Relaxed structures: P41212 SiO2(100) on P21/m Zn3Mo2O9(001)

3 cells of SiO2(100) on 2 of Zn3Mo2O9(001), with [001] along [010]; the film is strained by +3.9% and +3.4% in the plane and −0.5% along its normal. The learned potential PET-MAD placed the film on the substrate, for up to three pairs of terminations. DFT then relaxed up to 6 Å on each side of the interface, with the rest of the substrate held and the rest of the film rigid, and the same atoms of each slab alone.

The interface (24 Mo, 204 O, 48 Si and 36 Zn atoms), relaxed in r2SCAN+rVV10:
312
Lattice="7.0909 0 0 0 15.4428 0 0 0 56" pbc="T T F"
O 5.316 3.381 7.608
O 5.316 11.102 7.608
O 1.771 4.559 7.684
O 1.771 12.281 7.684
Zn 3.543 3.959 7.765
Zn 7.089 3.959 7.766
Zn 3.543 11.681 7.765
Zn 7.089 11.681 7.766
O 5.312 0.161 8.734
O 5.312 7.882 8.734
Zn 5.316 2.074 9.039
O 0.332 2.291 9.038
O 3.212 2.291 9.039
Zn 5.316 9.796 9.039
O 0.332 10.012 9.038
O 3.212 10.012 9.039
O 6.758 5.463 9.245
O 6.758 13.184 9.245
O 3.875 5.458 9.25
Zn 1.77 5.648 9.287
O 3.875 13.179 9.25
Zn 1.77 13.369 9.287
O 1.772 7.57 9.442
O 1.772 15.291 9.442
Mo 5.315 6.405 9.678
Mo 5.315 14.127 9.678
Mo 1.772 1.564 9.78
Mo 1.772 9.286 9.78
O 5.317 2.199 11.005
O 5.317 9.92 11.005
O 1.774 5.049 11.167
O 1.774 12.77 11.167
O 5.317 6.798 11.388
O 5.317 14.52 11.388
O 1.771 1.802 11.514
O 1.771 9.523 11.514
Mo 5.318 2.426 12.74
Mo 5.318 10.147 12.74
Mo 1.773 5.428 12.877
Mo 1.773 13.149 12.877
O 5.318 4.16 13.034
O 5.318 11.881 13.034
Zn 5.318 6.088 13.207
Zn 5.318 13.809 13.207
O 0.34 6.386 13.317
O 3.205 6.386 13.317
O 0.34 14.108 13.317
O 3.205 14.108 13.317
Zn 1.773 1.994 13.442
Zn 1.773 9.715 13.442
O 3.886 1.674 13.482
O 6.75 1.674 13.482
O 3.886 9.396 13.482
O 6.75 9.396 13.482
O 1.773 3.917 13.785
O 1.773 11.638 13.785
O 5.318 7.024 14.917
O 5.318 14.746 14.917
Zn 0 0.067 14.964
Zn 3.545 0.067 14.964
O 1.773 0.83 15.01
Zn 0 7.788 14.964
Zn 3.545 7.788 14.964
O 1.773 8.552 15.01
O 5.318 3.938 16.142
O 5.318 11.659 16.142
O 0.341 6.18 16.445
O 3.205 6.18 16.445
O 0.341 13.901 16.445
O 3.205 13.901 16.445
Zn 5.318 5.861 16.485
Zn 5.318 13.582 16.485
O 3.886 1.468 16.61
O 6.751 1.468 16.61
O 3.886 9.19 16.61
O 6.751 9.19 16.61
Zn 1.773 1.767 16.72
Zn 1.773 9.488 16.72
O 1.773 3.695 16.893
O 1.773 11.416 16.893
Mo 5.318 2.427 17.05
Mo 5.318 10.148 17.05
Mo 1.773 5.428 17.187
Mo 1.773 13.15 17.187
O 5.318 5.999 18.421
O 5.318 13.72 18.421
O 1.773 1.165 18.577
O 1.773 8.886 18.577
O 5.318 2.796 18.768
O 5.318 10.517 18.768
O 1.773 5.683 18.925
O 1.773 13.404 18.925
Mo 5.318 6.253 20.159
Mo 5.318 13.975 20.159
Mo 1.773 1.534 20.295
Mo 1.773 9.255 20.295
O 5.318 0.266 20.452
O 5.318 7.987 20.452
Zn 5.318 2.194 20.626
Zn 5.318 9.915 20.626
O 0.34 2.492 20.736
O 3.205 2.492 20.736
O 0.34 10.214 20.736
O 3.205 10.214 20.736
O 3.886 5.502 20.901
O 6.75 5.502 20.901
Zn 1.773 5.821 20.861
O 3.886 13.223 20.901
O 6.75 13.223 20.901
Zn 1.773 13.543 20.861
O 1.773 0.023 21.204
O 1.773 7.744 21.204
O 5.318 3.13 22.336
O 5.318 10.852 22.336
Zn 0 3.894 22.382
Zn 3.545 3.894 22.382
O 1.773 4.658 22.428
Zn 0 11.615 22.382
Zn 3.545 11.615 22.382
O 1.773 12.379 22.428
O 5.318 0.044 23.56
O 5.318 7.765 23.56
O 3.082 9.767 23.55
O 0.435 2.167 23.673
O 1.417 7.386 23.828
O 3.331 2.25 23.923
Zn 5.235 9.674 23.85
O 0.246 10.03 23.921
O 3.874 12.997 23.915
Zn 5.43 1.973 23.972
O 6.671 5.218 24.058
O 3.852 5.41 24.187
Zn 1.751 5.517 24.197
O 6.74 13.06 24.173
Zn 1.748 13.247 24.18
Mo 1.664 9.042 24.323
O 1.895 15.17 24.424
Mo 1.837 1.484 24.535
Mo 5.347 6.294 24.539
Mo 5.241 13.982 24.468
O 4.905 10.44 25.577
O 1.845 12.352 25.949
O 5.825 2.236 25.985
O 1.643 5.315 26.124
O 1.913 8.919 26.058
O 4.921 14.418 26.131
O 1.691 1.921 26.207
O 5.532 6.772 26.239
O 3.946 4.003 26.853
Mo 5.106 10.359 27.318
Mo 4.979 2.756 27.443
O 0.148 14.047 27.422
Mo 1.487 13.008 27.549
O 6.607 9.384 27.586
Zn 1.553 9.691 27.732
Mo 2.203 5.247 27.79
O 5.328 11.994 27.871
O 3.927 1.459 27.955
O 3.584 9.699 27.972
O 2.833 13.964 28.041
Zn 4.953 13.999 27.984
Zn 2.001 1.727 28.112
Zn 5.245 7.271 28.05
O 3.617 6.181 28.194
O 2.026 3.703 28.591
O 0.915 6.275 28.717
O 1.241 11.412 28.656
O 0.578 0.983 28.969
O 5.769 3.469 28.997
O 5.218 8.102 29.656
O 5.054 14.345 29.753
Si 0.693 11.441 30.25
Si 0.759 6.307 30.368
O 6.671 10.287 30.396
O 0.197 12.957 30.385
Si 0.663 1.132 30.554
Si 6.178 3.712 30.591
O 6.676 5.251 30.703
Si 6.196 8.742 30.721
O 0.464 7.831 30.799
Si 6.146 14.072 30.85
O 0.202 2.639 31.003
O 2.189 0.964 31.105
O 2.136 5.858 31.071
O 2.015 11.109 31.1
O 6.877 0 31.297
O 4.958 3.564 31.626
O 5.503 8.768 32.173
O 5.53 13.447 32.202
Si 2.603 0.667 32.641
Si 2.478 10.922 32.647
Si 2.542 5.812 32.651
O 3.028 9.421 32.846
O 3.151 14.597 32.787
O 3.734 6.877 32.904
Si 4.187 3.265 33.022
O 2.952 4.305 33.035
O 3.754 1.718 33.056
Si 4.252 8.399 33.118
O 3.592 11.995 33.057
Si 4.244 13.467 33.153
O 1.224 6.163 33.519
O 1.154 11.18 33.522
O 1.293 0.908 33.56
O 4.976 3.497 34.406
O 4.787 8.563 34.628
O 4.775 13.72 34.652
Si 0.74 1.107 35.062
Si 0.74 6.255 35.062
Si 0.74 11.402 35.062
O 0.185 2.615 35.257
O 0.185 7.763 35.257
O 0.185 12.911 35.257
O 6.653 0.036 35.362
O 6.653 5.184 35.362
O 6.653 10.331 35.362
Si 6.089 3.676 35.55
Si 6.089 8.824 35.55
Si 6.089 13.972 35.55
O 2.026 0.853 36.008
O 2.026 6.001 36.008
O 2.026 11.149 36.008
O 5.566 3.5 37.067
O 5.566 8.648 37.067
O 5.566 13.795 37.067
Si 2.541 0.673 37.528
Si 2.541 5.821 37.528
Si 2.541 10.968 37.528
O 3.1 4.311 37.719
O 3.1 9.459 37.719
O 3.1 14.607 37.719
O 3.722 1.74 37.825
O 3.722 6.887 37.825
O 3.722 12.035 37.825
Si 4.283 3.245 38.016
Si 4.283 8.393 38.016
Si 4.283 13.541 38.016
O 1.257 0.932 38.474
O 1.257 6.079 38.474
O 1.257 11.227 38.474
O 4.806 3.421 39.532
O 4.806 8.568 39.532
O 4.806 13.716 39.532
Si 0.74 1.107 39.993
Si 0.74 6.255 39.993
Si 0.74 11.402 39.993
O 0.185 2.615 40.188
O 0.185 7.763 40.188
O 0.185 12.911 40.188
O 6.653 0.036 40.293
O 6.653 5.184 40.293
O 6.653 10.331 40.293
Si 6.089 3.676 40.481
Si 6.089 8.824 40.481
Si 6.089 13.972 40.481
O 2.026 0.853 40.939
O 2.026 6.001 40.939
O 2.026 11.149 40.939
O 5.566 3.5 41.998
O 5.566 8.648 41.998
O 5.566 13.795 41.998
Si 2.541 0.673 42.459
Si 2.541 5.821 42.459
Si 2.541 10.968 42.459
O 3.1 4.311 42.65
O 3.1 9.459 42.65
O 3.1 14.607 42.65
O 3.722 1.74 42.756
O 3.722 6.887 42.756
O 3.722 12.035 42.756
Si 4.283 3.245 42.947
Si 4.283 8.393 42.947
Si 4.283 13.541 42.947
O 1.257 0.932 43.405
O 1.257 6.079 43.405
O 1.257 11.227 43.405
O 4.787 3.387 44.489
O 4.787 8.535 44.489
O 4.787 13.682 44.489
Si 0.762 1.05 44.935
Si 0.762 6.198 44.935
Si 0.762 11.345 44.935
O 0.161 2.541 45.161
O 6.662 5.128 45.173
O 0.161 7.689 45.161
O 6.662 10.276 45.173
O 0.161 12.836 45.161
O 6.662 15.424 45.173
Si 6.115 3.643 45.392
Si 6.115 8.79 45.392
Si 6.115 13.938 45.392
O 2.051 0.768 45.85
O 2.051 5.915 45.85
O 2.051 11.063 45.85
O 5.509 3.535 46.923
O 5.509 8.682 46.923
O 5.509 13.83 46.923
Si 4.033 3.219 47.376
Si 4.033 8.367 47.376
Si 4.033 13.514 47.376
Si 2.278 0.725 47.491
Si 2.278 5.873 47.491
Si 2.278 11.021 47.491
O 3.664 1.724 47.606
O 3.664 6.872 47.606
O 3.664 12.019 47.606
O 3.037 4.366 47.689
O 3.037 9.514 47.689
O 3.037 14.662 47.689
O 1.091 1.041 48.385
O 1.091 6.189 48.385
O 1.091 11.336 48.385

The strained slab of P41212 SiO2(100) alone (96 O and 48 Si atoms), relaxed in r2SCAN+rVV10:
144
Lattice="7.0909 0 0 0 15.4428 0 0 0 32" pbc="T T F"
O 4.529 3.314 6.739
O 4.534 8.455 6.741
O 4.546 13.572 6.74
O 6.597 5.074 7.289
O 6.596 10.227 7.288
O 6.577 15.368 7.272
O 0.044 2.57 7.356
O 0.053 7.725 7.364
O 0.074 12.878 7.385
Si 5.792 3.605 7.531
Si 5.796 8.755 7.532
Si 5.801 13.887 7.536
Si 0.459 1.091 7.561
Si 0.473 6.247 7.568
Si 0.48 11.392 7.574
O 1.922 0.814 8.072
O 1.937 5.974 8.076
O 1.943 11.109 8.078
O 5.638 3.592 9.186
O 5.645 8.745 9.187
O 5.642 13.895 9.189
Si 2.558 0.734 9.587
Si 2.565 5.884 9.592
Si 2.568 11.029 9.595
O 3.685 1.848 9.813
O 3.147 4.415 9.826
O 3.696 6.995 9.821
O 3.151 9.561 9.831
O 3.693 12.144 9.824
O 3.148 14.71 9.82
Si 4.316 3.323 10.06
Si 4.322 8.471 10.06
Si 4.319 13.621 10.061
O 1.245 0.968 10.515
O 1.248 6.118 10.515
O 1.248 11.264 10.515
O 4.795 3.413 11.605
O 4.796 8.562 11.606
O 4.794 13.714 11.607
Si 0.737 1.106 12.05
Si 0.737 6.253 12.05
Si 0.737 11.401 12.05
O 0.182 2.614 12.245
O 0.182 7.761 12.245
O 0.182 12.909 12.245
O 6.65 0.034 12.349
O 6.65 5.182 12.349
O 6.65 10.33 12.349
Si 6.085 3.675 12.538
Si 6.085 8.822 12.538
Si 6.085 13.97 12.538
O 2.023 0.852 12.995
O 2.023 5.999 12.995
O 2.023 11.147 12.995
O 5.563 3.498 14.054
O 5.563 8.646 14.054
O 5.563 13.794 14.054
Si 2.538 0.671 14.515
Si 2.538 5.819 14.515
Si 2.538 10.967 14.515
O 3.096 4.31 14.707
O 3.096 9.457 14.707
O 3.096 14.605 14.707
O 3.719 1.738 14.813
O 3.719 6.886 14.813
O 3.719 12.033 14.813
Si 4.279 3.244 15.003
Si 4.279 8.391 15.003
Si 4.279 13.539 15.003
O 1.253 0.93 15.462
O 1.253 6.078 15.462
O 1.253 11.225 15.462
O 4.803 3.419 16.52
O 4.803 8.567 16.52
O 4.803 13.714 16.52
Si 0.737 1.106 16.981
Si 0.737 6.253 16.981
Si 0.737 11.401 16.981
O 0.182 2.614 17.176
O 0.182 7.761 17.176
O 0.182 12.909 17.176
O 6.65 0.034 17.28
O 6.65 5.182 17.28
O 6.65 10.33 17.28
Si 6.085 3.675 17.469
Si 6.085 8.822 17.469
Si 6.085 13.97 17.469
O 2.023 0.852 17.927
O 2.023 5.999 17.927
O 2.023 11.147 17.927
O 5.563 3.498 18.985
O 5.563 8.646 18.985
O 5.563 13.794 18.985
Si 2.538 0.671 19.446
Si 2.538 5.819 19.446
Si 2.538 10.967 19.446
O 3.096 4.31 19.638
O 3.096 9.457 19.638
O 3.096 14.605 19.638
O 3.719 1.738 19.744
O 3.719 6.886 19.744
O 3.719 12.033 19.744
Si 4.279 3.244 19.934
Si 4.279 8.391 19.934
Si 4.279 13.539 19.934
O 1.253 0.93 20.393
O 1.253 6.078 20.393
O 1.253 11.225 20.393
O 4.783 3.385 21.477
O 4.783 8.533 21.477
O 4.783 13.681 21.477
Si 0.759 1.049 21.923
Si 0.759 6.196 21.923
Si 0.759 11.344 21.923
O 0.158 2.54 22.148
O 0.158 7.687 22.148
O 0.158 12.835 22.148
O 6.659 5.127 22.16
O 6.659 10.274 22.16
O 6.659 15.422 22.16
Si 6.111 3.641 22.379
Si 6.111 8.789 22.379
Si 6.111 13.937 22.379
O 2.048 0.766 22.838
O 2.048 5.914 22.838
O 2.048 11.061 22.838
O 5.505 3.533 23.91
O 5.505 8.681 23.91
O 5.505 13.828 23.91
Si 4.029 3.217 24.363
Si 4.029 8.365 24.363
Si 4.029 13.513 24.363
Si 2.275 0.724 24.478
Si 2.275 5.871 24.478
Si 2.275 11.019 24.478
O 3.661 1.722 24.593
O 3.661 6.87 24.593
O 3.661 12.018 24.593
O 3.034 4.365 24.676
O 3.034 9.512 24.676
O 3.034 14.66 24.676
O 1.088 1.039 25.373
O 1.088 6.187 25.373
O 1.088 11.335 25.373

The interface (24 Mo, 204 O, 48 Si and 36 Zn atoms), relaxed in r2SCAN+rVV10:
312
Lattice="7.0909 0 0 0 15.4428 0 0 0 53.76" pbc="T T F"
O 5.319 0.203 6.615
O 5.319 7.924 6.615
O 0.253 2.396 6.967
O 3.292 2.394 6.96
O 3.792 5.528 6.966
O 6.844 5.529 6.969
O 0.253 10.117 6.967
O 3.292 10.116 6.96
O 3.792 13.249 6.966
O 6.844 13.25 6.969
Zn 5.316 2.044 7.146
Zn 5.316 9.766 7.146
O 1.771 7.71 7.195
O 1.771 15.431 7.195
Zn 1.771 5.798 7.307
Zn 1.771 13.52 7.307
Mo 5.317 6.35 7.41
Mo 5.317 14.071 7.41
Mo 1.773 1.704 7.602
Mo 1.773 9.425 7.602
O 5.31 2.271 9.038
O 5.31 9.992 9.038
O 1.778 5.024 9.066
O 1.778 12.745 9.066
O 5.315 6.626 9.15
O 5.315 14.347 9.15
O 1.776 1.819 9.361
O 1.776 9.54 9.361
Mo 5.319 2.496 10.768
Mo 1.774 5.426 10.777
Mo 5.319 10.218 10.768
Mo 1.774 13.148 10.777
Zn 5.318 6.159 11.045
Zn 5.318 13.88 11.045
O 5.325 4.222 11.066
O 5.325 11.943 11.066
O 0.344 6.393 11.19
O 3.205 6.393 11.192
O 0.344 14.114 11.19
O 3.205 14.114 11.192
Zn 1.773 1.985 11.31
Zn 1.773 9.707 11.31
O 3.878 1.727 11.463
O 6.761 1.722 11.454
O 3.878 9.448 11.463
O 6.761 9.443 11.454
O 1.773 3.917 11.678
O 1.773 11.638 11.678
O 5.318 7.024 12.809
O 5.318 14.746 12.809
Zn 0 0.067 12.856
Zn 3.545 0.067 12.856
O 1.773 0.83 12.902
Zn 0 7.788 12.856
Zn 3.545 7.788 12.856
O 1.773 8.552 12.902
O 5.318 3.938 14.034
O 5.318 11.659 14.034
O 0.341 6.18 14.337
O 3.205 6.18 14.337
O 0.341 13.901 14.337
O 3.205 13.901 14.337
Zn 5.318 5.861 14.377
Zn 5.318 13.582 14.377
O 3.886 1.468 14.502
O 6.751 1.468 14.502
O 3.886 9.19 14.502
O 6.751 9.19 14.502
Zn 1.773 1.767 14.612
Zn 1.773 9.488 14.612
O 1.773 3.695 14.785
O 1.773 11.416 14.785
Mo 5.318 2.427 14.943
Mo 5.318 10.148 14.943
Mo 1.773 5.428 15.079
Mo 1.773 13.15 15.079
O 5.318 5.999 16.313
O 5.318 13.72 16.313
O 1.773 1.165 16.469
O 1.773 8.886 16.469
O 5.318 2.796 16.661
O 5.318 10.517 16.661
O 1.773 5.683 16.817
O 1.773 13.404 16.817
Mo 5.318 6.253 18.051
Mo 5.318 13.975 18.051
Mo 1.773 1.534 18.187
Mo 1.773 9.255 18.187
O 5.318 0.266 18.344
O 5.318 7.987 18.344
Zn 5.318 2.194 18.518
Zn 5.318 9.915 18.518
O 0.34 2.492 18.628
O 3.205 2.492 18.628
O 0.34 10.214 18.628
O 3.205 10.214 18.628
O 3.886 5.502 18.793
O 6.75 5.502 18.793
Zn 1.773 5.821 18.753
O 3.886 13.223 18.793
O 6.75 13.223 18.793
Zn 1.773 13.543 18.753
O 1.773 0.023 19.096
O 1.773 7.744 19.096
O 5.318 3.13 20.228
O 5.318 10.852 20.228
Zn 0 3.894 20.274
Zn 3.545 3.894 20.274
O 1.773 4.658 20.32
Zn 0 11.615 20.274
Zn 3.545 11.615 20.274
O 1.773 12.379 20.32
O 5.318 0.044 21.452
O 5.318 7.765 21.452
Zn 5.318 1.967 21.795
O 0.341 2.286 21.756
O 3.205 2.286 21.756
Zn 5.318 9.688 21.795
O 0.341 10.008 21.756
O 3.205 10.008 21.756
O 3.886 5.296 21.921
O 6.751 5.296 21.921
O 3.886 13.017 21.921
O 6.751 13.017 21.921
Zn 1.773 5.594 22.03
Zn 1.773 13.316 22.03
O 1.773 7.522 22.204
O 1.773 15.243 22.204
Mo 5.318 6.254 22.361
Mo 5.318 13.976 22.361
Mo 1.773 1.534 22.498
Mo 1.773 9.256 22.498
O 5.238 10.208 23.727
O 5.329 1.958 23.759
O 1.695 4.708 23.778
O 5.331 6.81 24.014
O 2.048 12.542 24.09
O 5.271 14.274 24.058
O 1.872 1.753 24.238
O 1.614 9.623 24.211
O 2.613 7.105 24.981
O 5.017 4.26 25.236
Mo 1.767 5.617 25.29
Mo 5.39 2.572 25.397
Mo 5.25 10.264 25.48
O 0.635 14.341 25.638
Mo 1.912 13.16 25.717
O 0.157 6.008 25.807
Zn 5.713 7.182 25.884
Zn 1.755 8.768 25.897
O 0.01 2.571 25.998
Zn 2.027 2.635 26.03
O 6.505 9.056 25.972
O 3.675 9.698 26.033
O 5.59 11.946 25.984
Zn 5.383 13.891 25.965
O 3.341 14.037 26.199
O 5.561 0.327 26.327
O 3.889 2.17 26.403
Zn 0.253 0.573 26.648
O 2.484 4.511 26.558
Zn 4.325 4.908 27.215
O 1.493 12.046 27.154
O 4.575 6.752 27.26
O 1.781 7.807 27.536
Zn 3.985 0.585 27.556
O 1.796 1.205 27.559
Zn 3.711 8.169 28.111
O 5.496 3.887 28.211
O 4.812 9.577 28.619
Si 0.896 12.15 28.718
O 0.399 5.701 28.789
O 7.051 13.479 28.763
O 4.727 14.857 28.798
Si 1.044 7.181 28.855
O 0.079 10.793 28.905
Si 1.219 1.644 29.049
O 0.712 3.158 29.188
Si 6.661 4.336 29.194
O 0.01 0.6 29.313
O 7.002 8.192 29.348
Si 6.187 9.594 29.413
Si 6.167 14.697 29.443
O 2.137 12.27 29.75
O 2.383 7.149 29.823
O 2.549 1.488 29.935
O 6.072 4.502 30.722
O 5.955 9.816 31.003
O 5.972 14.417 31.031
Si 2.736 12.336 31.267
Si 3.04 1.92 31.417
O 3.698 3.391 31.405
Si 2.927 7.15 31.36
O 4.019 5.981 31.513
O 3.419 13.779 31.527
O 3.625 8.576 31.597
O 3.819 11.185 31.573
Si 4.78 4.564 31.699
O 4.185 0.859 31.791
Si 4.615 9.819 31.889
Si 4.644 14.758 31.904
O 1.699 1.847 32.327
O 1.635 6.951 32.303
O 1.499 12.138 32.273
O 5.252 4.457 33.248
O 5.136 9.69 33.413
O 5.107 14.627 33.437
Si 1.103 1.652 33.824
Si 1.103 6.8 33.824
Si 1.103 11.947 33.824
O 0.548 0.144 34.018
O 0.548 5.292 34.018
O 0.548 10.439 34.018
O 7.016 2.724 34.123
O 7.016 7.871 34.123
O 7.016 13.019 34.123
Si 6.452 4.231 34.312
Si 6.452 9.378 34.312
Si 6.452 14.526 34.312
O 2.389 1.906 34.769
O 2.389 7.054 34.769
O 2.389 12.201 34.769
O 5.929 4.407 35.828
O 5.929 9.555 35.828
O 5.929 14.702 35.828
Si 2.904 2.087 36.289
Si 2.904 7.234 36.289
Si 2.904 12.382 36.289
O 3.463 3.596 36.481
O 3.463 8.743 36.481
O 3.463 13.891 36.481
O 4.085 1.02 36.586
O 4.085 6.168 36.586
O 4.085 11.315 36.586
Si 4.645 4.662 36.777
Si 4.645 9.809 36.777
Si 4.645 14.957 36.777
O 1.619 1.828 37.236
O 1.619 6.976 37.236
O 1.619 12.123 37.236
O 5.169 4.487 38.294
O 5.169 9.634 38.294
O 5.169 14.782 38.294
Si 1.103 1.652 38.755
Si 1.103 6.8 38.755
Si 1.103 11.947 38.755
O 0.548 0.144 38.949
O 0.548 5.292 38.949
O 0.548 10.439 38.949
O 7.016 2.724 39.054
O 7.016 7.871 39.054
O 7.016 13.019 39.054
Si 6.452 4.231 39.243
Si 6.452 9.378 39.243
Si 6.452 14.526 39.243
O 2.389 1.906 39.7
O 2.389 7.054 39.7
O 2.389 12.201 39.7
O 5.929 4.407 40.759
O 5.929 9.555 40.759
O 5.929 14.702 40.759
Si 2.904 2.087 41.22
Si 2.904 7.234 41.22
Si 2.904 12.382 41.22
O 3.463 3.596 41.412
O 3.463 8.743 41.412
O 3.463 13.891 41.412
O 4.085 1.02 41.517
O 4.085 6.168 41.517
O 4.085 11.315 41.517
Si 4.645 4.662 41.708
Si 4.645 9.809 41.708
Si 4.645 14.957 41.708
O 1.619 1.828 42.167
O 1.619 6.976 42.167
O 1.619 12.123 42.167
O 5.15 4.52 43.251
O 5.15 9.668 43.251
O 5.15 14.815 43.251
Si 1.125 1.709 43.697
Si 1.125 6.857 43.697
Si 1.125 12.005 43.697
O 0.524 0.218 43.922
O 7.025 2.779 43.934
O 0.524 5.366 43.922
O 7.025 7.926 43.934
O 0.524 10.514 43.922
O 7.025 13.074 43.934
Si 6.478 4.264 44.153
Si 6.478 9.412 44.153
Si 6.478 14.559 44.153
O 2.414 1.992 44.611
O 2.414 7.139 44.611
O 2.414 12.287 44.611
O 5.871 4.373 45.684
O 5.871 9.52 45.684
O 5.871 14.668 45.684
Si 4.396 4.688 46.137
Si 4.396 9.836 46.137
Si 4.396 14.983 46.137
Si 2.641 2.034 46.252
Si 2.641 7.182 46.252
Si 2.641 12.329 46.252
O 4.027 1.036 46.367
O 3.4 3.541 46.45
O 4.027 6.183 46.367
O 3.4 8.688 46.45
O 4.027 11.331 46.367
O 3.4 13.836 46.45
O 1.454 1.719 47.147
O 1.454 6.866 47.147
O 1.454 12.014 47.147
